Relaxed surfaces of Mg3HgSe4 (P-43m)

Miller indices refer to the conventional cell with roughly a = 6.1 Å. A slab's termination, or an adsorbate's site, needn't be the most stable one. Unless it was free, the lattice is the bulk crystal's, which may come from another functional.

A (110) slab (3 Hg, 9 Mg and 12 Se atoms), relaxed in r2SCAN+rVV10 with the first 8 atoms held:
24
Lattice="5.9795 0 0 0 8.4562 0 0 0 24.9538" pbc="T T F"
Hg 0 0 11.388
Se 4.44 2.178 11.388
Mg 0 4.228 11.388
Se 4.44 6.279 11.388
Se 1.54 4.228 13.439
Mg 2.99 2.114 13.502
Mg 2.99 6.342 13.502
Se 1.54 0 13.566
Se 4.341 2.046 7.024
Se 4.341 6.411 7.024
Mg 5.643 0 7.622
Hg 5.532 4.228 7.677
Se 1.587 0 9.233
Mg 3.03 2.12 9.207
Mg 3.03 6.336 9.207
Se 1.573 4.228 9.367
Se 4.476 2.092 15.593
Se 4.476 6.364 15.593
Mg 5.974 0 15.67
Hg 0.165 4.228 15.76
Mg 2.613 2.103 17.297
Mg 2.613 6.353 17.297
Se 1.376 0 17.808
Se 1.491 4.228 18.02

A (210) slab (8 Hg, 24 Mg and 32 Se atoms), relaxed in r2SCAN+rVV10 with the first 24 atoms held:
64
Lattice="11.9589 0 0 0 13.3705 0 0 0 25.0164" pbc="T T F"
Se 1.54 1.985 10.563
Se 7.519 1.985 10.563
Mg 2.99 4.011 11.171
Mg 8.969 4.011 11.171
Hg 0 10.696 11.171
Hg 5.979 10.696 11.171
Se 1.54 6.037 11.779
Se 7.519 6.037 11.779
Se 4.44 12.762 11.86
Se 10.419 12.762 11.86
Mg 0 1.337 12.508
Mg 5.979 1.337 12.508
Mg 2.99 8.022 12.508
Mg 8.969 8.022 12.508
Se 4.44 3.282 13.157
Se 10.419 3.282 13.157
Se 1.54 10.008 13.237
Se 7.519 10.008 13.237
Hg 0 5.348 13.845
Hg 5.979 5.348 13.845
Mg 2.99 12.033 13.845
Mg 8.969 12.033 13.845
Se 1.54 0.689 14.453
Se 7.519 0.689 14.453
Se 4.057 0.665 7.458
Se 6.578 7.4 7.636
Se 10.215 0.481 7.748
Se 1.685 7.491 7.697
Mg 4.051 6.617 7.8
Hg 10.371 2.864 8.352
Hg 5.684 1.888 8.781
Mg 8.129 9.043 8.811
Mg 2.642 9.363 8.982
Se 7.223 11.37 8.962
Se 10.082 5.153 9.126
Se 1.477 11.556 9.084
Se 4.48 4.554 9.217
Mg 0.079 0.237 9.413
Mg 3.213 0.048 9.718
Mg 0.147 6.711 9.659
Mg 8.735 13.17 9.802
Mg 5.998 6.465 9.888
Se 10.319 8.63 10.315
Se 4.441 8.569 10.553
Se 10.421 7.475 14.464
Se 4.34 7.414 14.701
Mg 0.018 9.58 15.128
Mg 2.755 2.874 15.214
Mg 9.192 2.626 15.299
Mg 6.126 9.334 15.357
Mg 6.058 2.438 15.603
Se 10.459 11.49 15.8
Se 7.457 4.489 15.932
Se 4.103 10.892 15.89
Mg 8.622 6.681 16.035
Se 1.244 4.674 16.055
Hg 11.664 0.786 16.235
Mg 2.149 7.001 16.206
Hg 4.392 13.181 16.664
Mg 10.031 9.427 17.216
Se 4.236 2.193 17.268
Se 7.665 8.554 17.319
Se 0.598 8.645 17.381
Se 10.036 2.009 17.559

A (100) slab (3 Hg, 9 Mg and 12 Se atoms), relaxed in r2SCAN+rVV10 with the first 14 atoms held:
24
Lattice="5.9795 0 0 0 5.9795 0 0 0 32.2584" pbc="T T F"
Se 4.44 1.54 11.6
Se 1.54 4.44 11.6
Hg 0 0 13.139
Mg 2.99 2.99 13.139
Se 1.54 1.54 14.679
Se 4.44 4.44 14.679
Mg 2.99 0 16.129
Mg 0 2.99 16.129
Se 4.44 1.54 17.579
Se 1.54 4.44 17.579
Hg 0 0 19.119
Mg 2.99 2.99 19.119
Se 1.54 1.54 20.659
Se 4.44 4.44 20.659
Mg 2.99 2.99 8.419
Se 1.311 1.311 8.671
Se 4.668 4.668 8.671
Mg 2.99 0 10.142
Mg 0 2.99 10.142
Mg 2.99 0 22.124
Mg 0 2.99 22.124
Se 4.26 1.719 23.625
Se 1.719 4.26 23.625
Hg 0 0 23.835

A (310) slab (6 Hg, 18 Mg and 24 Se atoms), relaxed in r2SCAN+rVV10 with the first 24 atoms held:
48
Lattice="5.9795 0 0 0 18.9087 0 0 0 28.5015" pbc="T T F"
Se 1.54 16.101 11.83
Hg 0 1.891 11.887
Se 1.54 6.59 11.944
Mg 0 11.345 11.887
Mg 2.99 8.509 12.833
Se 4.44 13.179 12.804
Mg 2.99 17.963 12.833
Se 4.44 3.839 12.861
Se 1.54 10.428 13.721
Se 1.54 0.917 13.835
Mg 0 5.673 13.778
Hg 0 15.127 13.778
Mg 2.99 2.836 14.723
Se 4.44 7.507 14.695
Mg 2.99 12.291 14.723
Se 4.44 17.075 14.752
Se 1.54 4.756 15.612
Mg 0 0 15.669
Hg 0 9.454 15.669
Se 1.54 14.153 15.726
Se 4.44 1.834 16.586
Mg 2.99 6.618 16.614
Se 4.44 11.402 16.643
Mg 2.99 16.072 16.614
Se 1.18 18.076 8.13
Se 4.498 14.983 9.124
Mg 2.931 16.822 9.263
Mg 2.271 0.966 9.441
Se 1.162 3.106 9.813
Se 1.292 12.398 9.936
Mg 5.874 16.902 9.995
Mg 2.963 10.689 10.113
Se 4.239 18.836 10.77
Mg 2.954 14.071 10.921
Se 4.671 9.294 11.03
Mg 2.612 4.526 11.283
Hg 5.515 4.064 17.146
Se 1.743 18.181 17.485
Mg 5.939 13.285 17.557
Se 1.531 8.522 17.675
Hg 0.012 16.635 18.237
Mg 2.914 10.531 18.517
Se 4.249 14.948 18.597
Se 4.2 5.664 18.666
Mg 5.495 7.729 18.965
Se 1.663 12.604 19.428
Hg 5.918 11.029 20.132
Se 4.19 9.332 20.469

A (110) slab (6 Hg, 18 Mg and 24 Se atoms), relaxed in r2SCAN+rVV10:
48
Lattice="8.4562 0 0 0 11.9589 0 0 0 27.1315" pbc="T T F"
Se 0 10.433 6.899
Se 4.228 10.462 7.161
Mg 2.074 9.45 7.778
Mg 6.382 9.45 7.778
Hg 0 0.334 8.83
Mg 4.228 0.127 9.142
Se 2.209 1.661 9.127
Se 6.247 1.661 9.127
Se 2.144 7.406 9.357
Se 6.313 7.406 9.357
Mg 4.228 6.108 9.899
Hg 0 6.093 10.083
Se 4.228 10.337 11.222
Se 0 10.372 11.256
Mg 2.126 2.73 11.365
Mg 6.33 2.73 11.365
Se 4.228 4.245 11.518
Mg 2.08 8.95 11.528
Mg 6.376 8.95 11.528
Se 0 4.196 11.753
Mg 0 11.8 13.341
Hg 4.228 11.792 13.402
Se 2.051 1.392 13.577
Se 6.406 1.392 13.577
Se 2.051 7.371 13.554
Se 6.406 7.371 13.554
Hg 4.228 5.813 13.729
Mg 0 5.82 13.79
Se 0 10.176 15.379
Mg 2.08 2.971 15.604
Mg 6.376 2.971 15.604
Se 4.228 10.225 15.613
Mg 2.126 8.709 15.766
Mg 6.33 8.709 15.766
Se 0 4.393 15.875
Se 4.228 4.358 15.91
Hg 0 0.114 17.049
Mg 4.228 0.129 17.233
Se 2.144 1.427 17.775
Se 6.313 1.427 17.775
Mg 4.228 6.106 17.989
Se 2.209 7.64 18.005
Se 6.247 7.64 18.005
Hg 0 6.313 18.302
Mg 2.074 3.47 19.353
Mg 6.382 3.47 19.353
Se 4.228 4.483 19.97
Se 0 4.454 20.233
